Relaxed structures from a DFT study of these cases:
- an O vacancy with added N near the interface of amorphous Al2O3 on amorphous In3GaZn2O8
- an O vacancy near the interface of amorphous Al2O3 on amorphous In3GaZn2O8

They can include metastable forms and reference structures, such as a clean host or a free molecule. Learned potentials proposed many of the starting structures, and made any amorphous part.

A periodic cell (Al52Ga10In30NO157Zn20, net moment 1 μB), relaxed in HSE06:
270
Lattice="11 0 0 0 11 0 0 0 26.1985" pbc="T T T"
O 0.341 10.058 0.208
O 7.54 9.464 0.254
In 8.24 3.517 0.411
O 5.534 7.185 0.624
In 2.588 3.744 0.664
Zn 6.933 0.223 0.813
Zn 3.601 0.332 0.779
O 9.255 5.157 1.031
O 5.994 3.176 1.145
Ga 5.745 5.302 1.057
In 3.467 7.462 1.1
O 1.318 7.706 1.143
In 9.384 9.087 1.09
O 3.875 5.216 1.421
In 0.109 6.004 1.43
Zn 0.06 2.408 1.623
O 9.188 2.25 1.716
O 3.275 9.665 1.751
O 3.305 2.027 1.922
Zn 1.337 9.707 1.955
O 1.06 3.961 2.283
O 5.864 0.119 2.44
O 9.468 7.481 2.409
O 0.872 0.784 2.577
O 8.865 10.495 2.583
Zn 8.477 5.718 2.729
In 5.362 2.118 2.783
O 6.539 5.662 2.758
O 3.92 7.257 3.153
Zn 4.13 5.168 3.425
Ga 10.335 0.078 3.508
Ga 2.354 1.53 3.48
Zn 8.883 2.703 3.548
O 0.579 6.49 3.613
O 0.255 9.43 3.636
In 4.269 9.434 3.583
O 7.168 1.954 3.955
O 9.45 4.487 4.028
Ga 10.21 7.723 4.116
O 4.741 3.502 4.185
O 6.143 8.922 4.199
In 7.263 10.692 4.161
O 3.532 0.338 4.289
In 0.658 4.423 4.319
Zn 2.324 7.092 4.3
O 10.046 1.47 4.618
In 6.439 6.897 4.588
O 2.675 5.259 4.84
O 1.781 2.57 4.889
O 8.548 7.133 5.002
O 2.947 8.691 5.23
Zn 1.189 9.478 5.388
In 6.318 2.882 5.62
O 8.827 10.165 5.594
O 6.865 4.993 5.684
O 10.843 8.091 5.893
Zn 4.332 0.506 6.046
O 6.352 0.486 5.993
In 8.968 4.974 6.061
In 3.126 3.876 6.224
O 0.116 4.85 6.291
O 5.171 6.936 6.268
In 9.161 1.039 6.485
Zn 1.169 1.584 6.525
O 4.527 2.389 6.612
O 8.121 2.941 6.749
In 8.885 8.401 6.835
O 1.171 10.65 6.869
Zn 0.378 6.569 7.068
In 3.895 8.252 7.119
Zn 5.86 5.467 7.313
O 10.605 2.022 7.495
O 9.351 6.411 7.639
O 4.32 10.283 7.599
O 2.132 2.816 7.75
O 1.79 7.758 7.859
O 7.181 8.736 7.968
In 6.445 10.752 7.998
O 4.172 4.706 8.081
Ga 0.938 9.463 8.221
O 8.366 0.547 8.395
In 4.008 2.528 8.702
In 7.781 2.767 8.845
O 10.187 9.138 8.783
O 5.96 1.707 8.923
O 6.825 4.812 8.917
In 0.373 2.996 9.107
Zn 8.636 5.585 9.246
O 4.375 8.023 9.216
O 9.438 3.829 9.7
Zn 2.269 7.51 9.808
O 1.834 9.638 9.832
In 6.554 8.142 9.864
In 3.967 10.09 9.85
O 3.291 1.047 9.978
In 4.812 5.204 10.045
In 9.275 0.084 10.181
O 6.076 10.168 10.171
O 10.889 1.298 10.336
Ga 10.141 8.054 10.332
O 1.812 3.759 10.38
O 8.494 7.195 10.397
O 0.515 6.912 10.616
Zn 1.541 0.433 10.662
O 4.605 3.256 10.71
Zn 5.956 1.643 10.923
O 7.97 1.67 10.878
O 3.198 6.318 11.043
O 5.99 6.516 11.127
O 9.834 9.514 11.51
Ga 2.973 2.808 11.568
In 1.408 5.331 11.825
In 9.207 2.973 11.863
O 3.711 9.534 12.015
Zn 7.845 6.412 12.14
O 2.101 1.341 12.307
In 4.463 7.484 12.285
O 10.847 3.991 12.394
O 7.925 4.541 12.575
O 5.34 1.224 12.686
O 6.206 8.547 12.714
O 2.893 4.138 12.839
Zn 5.503 10.336 12.796
O 10.02 1.424 13.303
Ga 9.909 8.975 13.294
O 8.679 7.594 13.491
Ga 0.839 1.452 13.597
O 0.613 8.399 13.736
In 2.454 9.454 13.663
O 0.865 5.689 13.97
O 3.4 7.531 14.008
Al 10.953 4.226 14.115
Ga 5.892 2.055 14.199
O 5.673 3.896 14.228
Al 7.517 4.223 14.262
Zn 3.842 4.487 14.376
O 7.698 2.422 14.45
In 7.111 8.512 14.583
O 1.344 10.969 14.572
O 0.943 2.905 14.721
O 6.341 10.457 14.677
O 9.42 9.948 14.812
O 9.426 4.513 14.947
Al 0.734 7.092 14.933
In 9.13 1.092 15.203
O 7.267 5.715 15.335
O 3.032 9.371 15.734
O 10.187 7.26 15.839
O 5.243 1.585 15.922
O 4.044 5.774 15.918
Al 8.97 5.954 15.905
Al 3.616 7.626 15.856
O 5.609 7.687 15.95
O 1.9 6.861 16.204
Al 6.136 0.076 16.287
O 3.012 3.531 16.284
Al 9.754 8.967 16.286
Al 1.803 10.529 16.277
Al 5.768 5.866 16.392
Al 1.22 2.647 16.475
O 8.062 8.504 16.603
O 10.384 2.075 16.658
Al 2.37 5.189 16.71
O 7.815 0.413 16.785
O 2.046 1.152 16.884
O 0.265 9.722 16.948
Al 4.549 2.884 16.955
O 0.651 4.301 17.055
O 5.75 4.196 17.197
Al 9.783 3.568 17.418
O 5.466 9.866 17.384
O 8.891 5.142 17.468
Al 6.522 8.312 17.462
O 8.05 2.881 17.83
O 3.828 7.758 17.867
O 6.632 6.437 17.977
Al 7.279 4.468 18.091
O 2.563 10.269 18.224
Al 7.909 1.23 18.346
Al 4.061 9.414 18.341
O 4.212 2.053 18.454
O 2.527 5.31 18.463
Al 2.558 1.152 18.703
Al 0.807 9.613 18.687
O 1.434 2.564 18.845
Al 2.695 6.967 18.963
Al 1.092 4.366 19.094
O 6.458 0.633 19.173
O 10.217 3.48 19.197
O 1.304 7.994 19.174
O 6.817 8.625 19.212
O 10.122 9.071 19.299
O 9.321 0.889 19.36
O 0.003 5.743 19.464
O 0.74 0.183 19.595
Al 10.891 1.841 19.559
Al 7.172 6.943 19.676
N 7.513 4.59 19.944
Al 10.636 7.422 19.922
Al 5.062 1.569 19.979
Al 9.427 4.99 20.013
O 8.857 6.763 20.044
O 4.51 9.376 20.132
Al 6.356 10.045 20.289
Al 9.477 10.367 20.27
O 3.345 0.889 20.386
O 3.423 6.792 20.557
O 5.936 6.423 20.846
O 1.823 4.332 20.919
O 5.866 2.832 21.015
O 7.956 10.239 21.064
O 0.432 1.908 21.299
Al 6.133 4.652 21.337
Al 4.807 7.791 21.295
O 5.544 0.375 21.388
Al 0.926 0.193 21.489
Al 3.774 10.498 21.479
O 0.122 7.428 21.633
O 2.058 9.836 21.562
O 9.871 4.625 21.685
Al 2.928 5.515 21.659
O 10.382 10.414 21.762
O 6.156 8.805 21.943
Al 1.355 3.114 22.104
O 4.348 4.602 22.231
Al 6.486 1.682 22.326
Al 1.671 8.169 22.397
Al 0.104 5.763 22.559
O 3.607 8.286 22.583
Al 7.528 9.598 22.648
O 8.143 2.307 22.708
O 1.872 6.33 22.814
O 7.155 4.871 22.874
O 2.75 2.418 23.007
Al 8.79 4.11 22.993
O 3.957 10.924 23.292
O 0.997 0.421 23.448
O 0.662 4.064 23.372
Al 4.128 3.404 23.522
O 8.935 8.909 23.476
Al 10.408 9.997 23.451
O 6.992 0.092 23.555
O 5.561 2.38 23.709
O 9.799 5.902 23.789
Al 2.631 0.867 23.883
O 0.705 8.806 23.865
O 4.97 6.45 24.106
Al 4.104 7.915 24.216
Al 8.546 1.536 24.274
Al 6.514 5.774 24.264
Al 5.385 10.808 24.343
Al 9.207 7.391 24.425
O 9.809 0.326 24.574
O 9.333 3.361 24.609
O 5.35 9.106 24.81
O 7.516 7.129 24.853
Al 0.066 3.831 24.985
O 3.994 3.383 25.307
Al 0.519 0.592 25.361
O 2.781 8.055 25.351
O 2.337 0.614 25.558
Al 5.662 2.563 25.604
O 6.584 4.643 25.619
Al 0.98 8.407 25.629
O 7.445 1.789 25.652
O 5.174 0.748 25.838
O 10.219 7.788 25.802
Al 6.504 8.221 25.824
O 0.433 2.307 25.865
O 1.014 4.921 25.998

A periodic cell (Al52Ga10In30NO157Zn20, charge -1), relaxed in HSE06:
270
Lattice="11 0 0 0 11 0 0 0 26.1985" pbc="T T T"
O 0.37 10.126 0.204
In 8.309 3.513 0.294
O 7.52 9.441 0.263
In 2.568 3.752 0.622
O 5.566 7.149 0.638
Zn 6.874 0.185 0.828
Zn 3.562 0.358 0.771
O 9.281 5.165 1.008
O 5.96 3.169 1.139
Ga 5.747 5.257 1.053
In 3.489 7.459 1.096
In 9.369 9.124 1.119
O 1.335 7.749 1.165
O 3.869 5.211 1.416
In 0.119 6.044 1.421
Zn 0.043 2.461 1.577
O 9.171 2.282 1.696
O 3.275 9.691 1.746
O 3.295 2.046 1.925
Zn 1.335 9.738 1.951
O 1.059 3.981 2.282
O 9.436 7.498 2.428
O 5.839 0.117 2.473
O 0.854 0.827 2.567
O 8.846 10.529 2.592
Zn 8.473 5.708 2.689
In 5.347 2.13 2.786
O 6.538 5.638 2.764
O 3.927 7.269 3.151
Zn 4.11 5.166 3.412
Ga 10.331 0.119 3.494
Ga 2.337 1.556 3.474
Zn 8.856 2.725 3.521
O 0.57 6.514 3.612
O 0.239 9.463 3.633
In 4.272 9.46 3.571
O 7.152 1.966 3.957
O 9.436 4.502 4.022
Ga 10.192 7.735 4.122
O 4.721 3.509 4.198
O 6.138 8.928 4.207
In 7.256 10.702 4.177
O 3.502 0.351 4.294
In 0.644 4.439 4.306
Zn 2.321 7.108 4.284
O 10.018 1.496 4.614
In 6.431 6.895 4.572
O 2.664 5.274 4.835
O 1.766 2.585 4.893
O 8.534 7.144 5.023
O 2.941 8.705 5.221
Zn 1.183 9.495 5.377
In 6.309 2.887 5.625
O 8.812 10.176 5.611
O 6.855 4.995 5.685
O 10.835 8.108 5.891
Zn 4.315 0.51 6.044
O 6.337 0.497 5.997
In 8.957 4.99 6.054
In 3.123 3.882 6.211
O 0.103 4.864 6.279
O 5.166 6.94 6.26
In 9.155 1.055 6.487
Zn 1.167 1.595 6.53
O 4.515 2.391 6.617
O 8.112 2.949 6.755
In 8.875 8.408 6.842
O 1.17 10.659 6.869
Zn 0.37 6.58 7.061
In 3.89 8.258 7.109
Zn 5.856 5.478 7.312
O 10.602 2.028 7.5
O 9.349 6.418 7.644
O 4.315 10.285 7.594
O 2.123 2.835 7.749
O 1.784 7.764 7.853
O 7.173 8.742 7.975
In 6.437 10.758 8
O 4.169 4.712 8.076
Ga 0.932 9.47 8.218
O 8.359 0.554 8.396
In 3.997 2.533 8.703
O 10.182 9.143 8.782
O 5.953 1.716 8.926
In 7.775 2.775 8.852
O 6.82 4.82 8.915
In 0.366 3.004 9.116
O 4.37 8.026 9.207
Zn 8.633 5.589 9.252
O 9.433 3.834 9.702
Zn 2.262 7.513 9.803
O 1.825 9.638 9.832
In 6.549 8.148 9.873
In 3.962 10.085 9.852
O 3.285 1.037 9.958
In 4.804 5.206 10.042
In 9.272 0.09 10.182
O 6.071 10.175 10.166
O 10.891 1.297 10.33
Ga 10.135 8.063 10.336
O 1.809 3.775 10.38
O 8.489 7.201 10.399
O 0.507 6.917 10.612
Zn 1.545 0.44 10.664
O 4.593 3.258 10.71
Zn 5.947 1.634 10.925
O 7.967 1.672 10.879
O 3.191 6.323 11.034
O 5.984 6.515 11.121
O 9.828 9.523 11.511
Ga 2.964 2.836 11.582
In 1.398 5.345 11.834
In 9.196 2.967 11.887
O 3.707 9.529 12.009
Zn 7.841 6.417 12.148
O 2.098 1.363 12.302
In 4.462 7.476 12.289
O 10.851 3.976 12.392
O 7.904 4.539 12.554
O 5.339 1.214 12.686
O 6.203 8.542 12.711
O 2.894 4.163 12.847
Zn 5.501 10.328 12.813
O 10.022 1.42 13.31
Ga 9.898 8.987 13.303
O 8.668 7.609 13.484
Ga 0.842 1.458 13.605
O 0.602 8.397 13.73
In 2.449 9.437 13.659
O 0.842 5.697 13.955
O 3.391 7.513 14.001
Al 10.946 4.225 14.116
Ga 5.896 2.039 14.206
O 5.667 3.877 14.216
Al 7.509 4.225 14.251
O 7.703 2.417 14.43
Zn 3.844 4.486 14.396
In 7.088 8.485 14.604
O 1.356 10.968 14.557
O 0.937 2.909 14.731
O 6.343 10.448 14.68
O 9.425 9.957 14.821
O 9.403 4.524 14.902
Al 0.72 7.091 14.934
In 9.13 1.099 15.222
O 7.25 5.73 15.296
O 3.039 9.369 15.715
O 10.171 7.256 15.831
O 5.249 1.565 15.924
O 4.046 5.767 15.929
Al 8.95 5.944 15.896
Al 3.627 7.622 15.859
O 5.592 7.694 15.94
O 1.899 6.857 16.188
Al 6.143 0.051 16.298
O 3.011 3.527 16.29
Al 9.745 8.965 16.295
Al 1.812 10.525 16.268
Al 5.777 5.859 16.406
Al 1.211 2.655 16.499
O 8.056 8.508 16.611
O 10.381 2.085 16.672
Al 2.364 5.189 16.718
O 7.82 0.398 16.795
O 2.03 1.147 16.878
O 0.273 9.719 16.929
Al 4.553 2.874 16.954
O 0.64 4.318 17.046
O 5.761 4.171 17.194
O 8.866 5.123 17.439
O 5.484 9.848 17.408
Al 9.763 3.566 17.457
Al 6.535 8.269 17.517
O 8.057 2.849 17.82
O 6.599 6.454 17.93
O 3.809 7.76 17.86
Al 7.275 4.42 18.157
O 2.577 10.264 18.204
Al 7.912 1.214 18.361
O 4.204 2.02 18.437
Al 4.072 9.405 18.35
O 2.503 5.32 18.467
Al 2.533 1.14 18.704
Al 0.814 9.627 18.671
O 1.429 2.582 18.82
Al 2.678 6.976 18.961
Al 1.053 4.388 19.104
O 6.467 0.606 19.195
O 10.214 3.5 19.228
O 1.296 8.008 19.159
O 6.797 8.535 19.271
O 10.147 9.119 19.284
O 9.329 0.888 19.38
O 10.973 5.759 19.489
O 0.788 0.215 19.57
Al 10.891 1.86 19.557
Al 7.201 6.735 19.72
N 7.484 4.777 19.91
Al 10.636 7.456 19.942
Al 5.052 1.546 19.956
Al 9.351 5.078 20.069
O 8.915 6.903 20.124
O 4.503 9.383 20.144
Al 6.368 9.983 20.308
Al 9.466 10.361 20.28
O 3.348 0.883 20.388
O 3.393 6.821 20.554
O 1.823 4.342 20.903
O 5.882 6.452 20.934
O 5.814 2.835 20.985
O 7.961 10.222 21.092
O 0.441 1.914 21.295
Al 6.17 4.672 21.255
Al 4.798 7.805 21.292
O 5.544 0.367 21.413
Al 0.941 0.2 21.466
Al 3.782 10.5 21.493
Al 2.944 5.517 21.645
O 0.178 7.441 21.642
O 2.07 9.848 21.577
O 9.809 4.679 21.761
O 10.402 10.417 21.752
O 6.13 8.834 21.98
Al 1.387 3.114 22.086
O 4.335 4.595 22.233
Al 6.41 1.723 22.262
Al 1.704 8.161 22.408
Al 0.156 5.775 22.578
O 3.618 8.291 22.6
O 8.105 2.171 22.697
Al 7.556 9.525 22.654
O 1.927 6.334 22.825
Al 8.709 3.909 22.907
O 7.145 4.79 22.857
O 2.772 2.39 22.975
O 0.72 4.072 23.341
O 3.949 10.909 23.321
Al 10.457 9.992 23.444
O 0.982 0.422 23.462
Al 4.129 3.399 23.505
O 8.986 8.878 23.47
O 7.031 10.99 23.644
O 5.557 2.348 23.705
Al 2.621 0.872 23.884
O 0.742 8.811 23.883
O 10.122 5.989 23.985
O 5.007 6.432 24.149
Al 8.344 1.236 24.228
Al 6.546 5.731 24.239
Al 4.109 7.878 24.221
Al 5.372 10.759 24.362
Al 9.286 7.396 24.468
O 9.785 0.288 24.569
O 9.296 3.501 24.554
O 7.57 7.088 24.828
O 5.35 9.065 24.831
Al 0 4.032 24.92
Al 0.481 0.681 25.347
O 3.998 3.38 25.291
O 2.797 8.056 25.368
O 2.309 0.736 25.568
Al 5.656 2.556 25.605
O 6.596 4.607 25.609
Al 0.997 8.452 25.649
O 7.429 1.758 25.651
O 5.162 0.726 25.843
O 0.356 2.415 25.815
Al 6.526 8.165 25.807
O 10.224 7.87 25.873
O 1.048 4.985 26.001

A periodic cell (Al52Ga10In30NO157Zn20, charge +2, net moment 1 μB), relaxed in HSE06:
270
Lattice="11 0 0 0 11 0 0 0 26.1985" pbc="T T T"
O 0.302 10.015 0.228
O 7.526 9.413 0.299
In 8.238 3.494 0.388
O 5.426 7.098 0.383
In 2.546 3.724 0.672
Zn 6.911 0.188 0.802
Zn 3.568 0.322 0.783
O 9.179 5.168 0.995
Ga 5.699 5.266 1.001
O 6.023 3.226 1.149
In 3.439 7.442 1.102
O 1.312 7.681 1.129
In 9.396 9.079 1.078
O 3.838 5.2 1.417
In 0.057 6.001 1.41
Zn 0.055 2.373 1.648
O 9.184 2.249 1.716
O 3.253 9.651 1.756
O 3.302 2.023 1.93
Zn 1.317 9.693 1.961
O 1.035 3.942 2.296
O 5.864 0.126 2.444
O 9.465 7.465 2.391
O 0.868 0.766 2.622
O 8.869 10.503 2.563
O 6.49 5.732 2.692
Zn 8.428 5.727 2.704
In 5.359 2.127 2.77
O 3.925 7.255 3.151
Zn 4.108 5.169 3.412
Ga 2.36 1.529 3.491
Zn 8.883 2.721 3.533
Ga 10.313 0.058 3.55
O 0.571 6.485 3.61
O 0.24 9.41 3.638
In 4.232 9.445 3.588
O 7.165 1.977 3.951
O 9.431 4.511 4.013
Ga 10.2 7.716 4.097
In 7.253 10.674 4.084
O 4.729 3.511 4.173
O 6.101 8.946 4.227
O 3.584 0.375 4.3
In 0.643 4.432 4.319
Zn 2.315 7.095 4.295
O 10.034 1.481 4.649
In 6.391 6.913 4.561
O 2.654 5.261 4.847
O 1.775 2.568 4.902
O 8.519 7.129 4.975
O 2.913 8.713 5.219
Zn 1.149 9.468 5.406
O 8.852 10.121 5.474
In 6.312 2.946 5.593
O 6.832 5.026 5.671
O 10.826 8.065 5.886
Zn 4.416 0.536 6.036
O 6.505 0.552 6.033
In 8.941 5.038 6.027
In 3.118 3.878 6.225
O 0.092 4.803 6.324
O 5.141 6.947 6.256
In 8.919 1.016 6.363
Zn 1.165 1.563 6.489
O 4.54 2.408 6.619
O 8.145 3.005 6.733
In 8.873 8.404 6.791
O 1.062 10.68 6.868
Zn 0.371 6.56 7.07
In 3.89 8.29 7.099
Zn 5.837 5.498 7.316
O 10.507 2.09 7.434
O 9.344 6.437 7.623
O 4.359 10.317 7.567
O 2.084 2.793 7.743
O 1.776 7.787 7.841
O 7.196 8.774 7.931
In 6.457 10.785 8.042
O 4.165 4.703 8.095
Ga 0.923 9.485 8.235
O 8.407 0.593 8.352
In 4.024 2.563 8.71
In 7.802 2.813 8.833
O 10.18 9.187 8.819
O 5.993 1.749 8.933
O 6.832 4.864 8.918
In 0.43 3.138 9.126
Zn 8.651 5.633 9.248
O 4.395 8.053 9.181
O 9.485 3.871 9.649
Zn 2.301 7.544 9.786
In 6.577 8.147 9.809
O 1.877 9.656 9.808
In 4.003 10.1 9.864
O 3.364 1.067 9.975
O 10.988 1.253 9.976
In 9.32 0.101 10.141
In 4.84 5.237 10.069
O 6.117 10.171 10.167
O 1.909 3.833 10.352
O 8.521 7.241 10.402
Ga 10.168 8.099 10.363
Zn 1.593 0.467 10.594
O 0.545 6.951 10.601
O 4.641 3.289 10.727
O 8.031 1.703 10.845
Zn 5.987 1.696 10.932
O 3.24 6.374 11.039
O 6.011 6.593 11.138
O 9.887 9.582 11.531
Ga 3.005 2.842 11.58
In 1.459 5.396 11.805
In 9.182 3.033 11.891
O 3.728 9.577 12.021
O 2.055 1.381 12.241
Zn 7.861 6.512 12.16
O 10.895 3.996 12.298
In 4.489 7.541 12.306
O 7.899 4.606 12.496
O 5.348 1.257 12.685
O 2.9 4.172 12.836
O 6.2 8.621 12.81
Zn 5.539 10.395 12.813
O 10.017 1.456 13.286
Ga 9.932 9.066 13.325
O 8.696 7.687 13.515
Ga 0.835 1.449 13.575
In 2.473 9.488 13.681
O 0.614 8.458 13.795
O 0.877 5.746 13.915
Al 0.01 4.254 14.017
O 3.408 7.566 14.016
Ga 5.887 2.074 14.218
O 5.664 3.924 14.164
Al 7.48 4.261 14.172
O 7.698 2.482 14.407
Zn 3.849 4.513 14.372
O 1.389 0.021 14.597
O 1.008 2.942 14.641
In 7.158 8.639 14.632
O 6.523 10.637 14.741
O 9.464 4.56 14.779
Al 0.737 7.108 14.941
O 9.457 10.021 14.876
In 9.099 1.162 15.221
O 7.272 5.748 15.251
O 3.07 9.411 15.744
Al 8.974 5.91 15.787
O 5.185 1.621 15.919
O 4.056 5.814 15.904
O 10.168 7.235 15.866
Al 3.626 7.669 15.863
O 5.653 7.716 15.951
O 1.915 6.893 16.205
O 3.046 3.562 16.301
Al 5.785 5.897 16.303
Al 9.793 8.97 16.316
Al 1.825 10.544 16.322
Al 6.184 0.205 16.363
Al 1.33 2.683 16.365
O 10.397 2.184 16.582
Al 2.434 5.252 16.741
O 8.079 8.641 16.653
O 7.737 0.879 16.944
O 2.011 1.184 16.938
Al 4.543 2.877 17.013
O 0.762 4.356 16.969
O 0.305 9.682 16.98
O 5.774 4.198 17.086
O 8.815 4.892 17.277
Al 10.133 3.726 17.36
O 5.513 9.908 17.351
Al 6.53 8.356 17.467
O 6.697 6.395 17.944
O 3.905 7.779 17.888
Al 7.201 4.599 18.046
O 2.564 10.257 18.201
Al 4.105 9.465 18.331
O 4.181 2.029 18.515
O 2.654 5.345 18.507
Al 7.787 1.308 18.662
Al 0.866 9.546 18.723
Al 2.496 1.132 18.775
O 1.418 2.618 18.933
O 7.411 3.043 18.919
O 10.038 3.349 19.087
Al 2.889 6.992 19.101
O 1.391 7.908 19.229
O 6.825 8.569 19.217
O 6.364 0.51 19.279
Al 1.351 4.379 19.261
O 10.183 8.983 19.331
O 9.297 0.819 19.409
O 0.051 5.578 19.443
O 0.76 0.198 19.544
Al 10.846 1.822 19.554
Al 7.211 6.919 19.674
N 7.564 4.258 19.848
O 8.898 6.602 19.949
Al 10.689 7.3 19.9
Al 9.448 4.832 20.003
Al 4.975 1.45 20.067
O 4.498 9.46 20.063
Al 6.277 9.931 20.348
Al 9.443 10.266 20.272
O 3.269 0.83 20.473
O 3.585 6.679 20.709
O 6.087 6.223 20.853
O 1.899 4.292 21.012
O 5.769 2.716 21.102
O 7.925 10.168 21.07
O 0.384 1.889 21.3
Al 6.2 4.459 21.307
Al 0.906 0.173 21.451
O 5.508 0.264 21.505
O 1.956 9.763 21.512
Al 3.724 10.299 21.52
O 0.124 7.314 21.619
O 9.893 4.531 21.682
O 10.361 10.388 21.745
Al 2.973 5.453 21.808
Al 4.99 7.407 21.759
O 6.211 8.686 21.936
Al 1.331 3.048 22.144
Al 6.47 1.575 22.348
O 4.363 4.511 22.37
Al 1.639 8.14 22.389
O 3.596 8.421 22.548
Al 0.107 5.713 22.589
O 8.117 2.246 22.716
Al 7.539 9.55 22.668
O 7.178 4.781 22.836
O 1.891 6.33 22.875
O 2.695 2.325 23.042
Al 8.802 4.029 22.997
O 0.934 0.357 23.449
O 0.672 4.043 23.395
Al 10.421 9.989 23.442
O 3.897 10.849 23.354
Al 4.103 3.241 23.549
O 5.103 6.715 23.549
O 8.952 8.873 23.485
O 7.039 0.05 23.601
O 5.513 2.187 23.759
O 9.776 5.852 23.775
Al 2.563 0.772 23.901
O 0.688 8.761 23.861
Al 6.48 5.771 24.139
Al 4.1 8.065 24.193
Al 8.484 1.438 24.274
Al 5.37 10.895 24.348
Al 9.202 7.346 24.42
O 9.78 0.279 24.608
O 9.326 3.316 24.615
O 7.488 7.089 24.812
O 5.378 9.162 24.81
Al 0.046 3.795 25.001
O 3.958 3.322 25.325
O 2.79 8.027 25.332
Al 0.465 0.56 25.397
O 6.411 4.616 25.481
O 2.278 0.546 25.58
Al 5.65 2.568 25.628
Al 0.968 8.365 25.618
O 7.423 1.776 25.668
O 10.213 7.729 25.805
Al 6.51 8.212 25.79
O 5.165 0.744 25.906
O 0.426 2.281 25.887
O 0.976 4.902 26.008
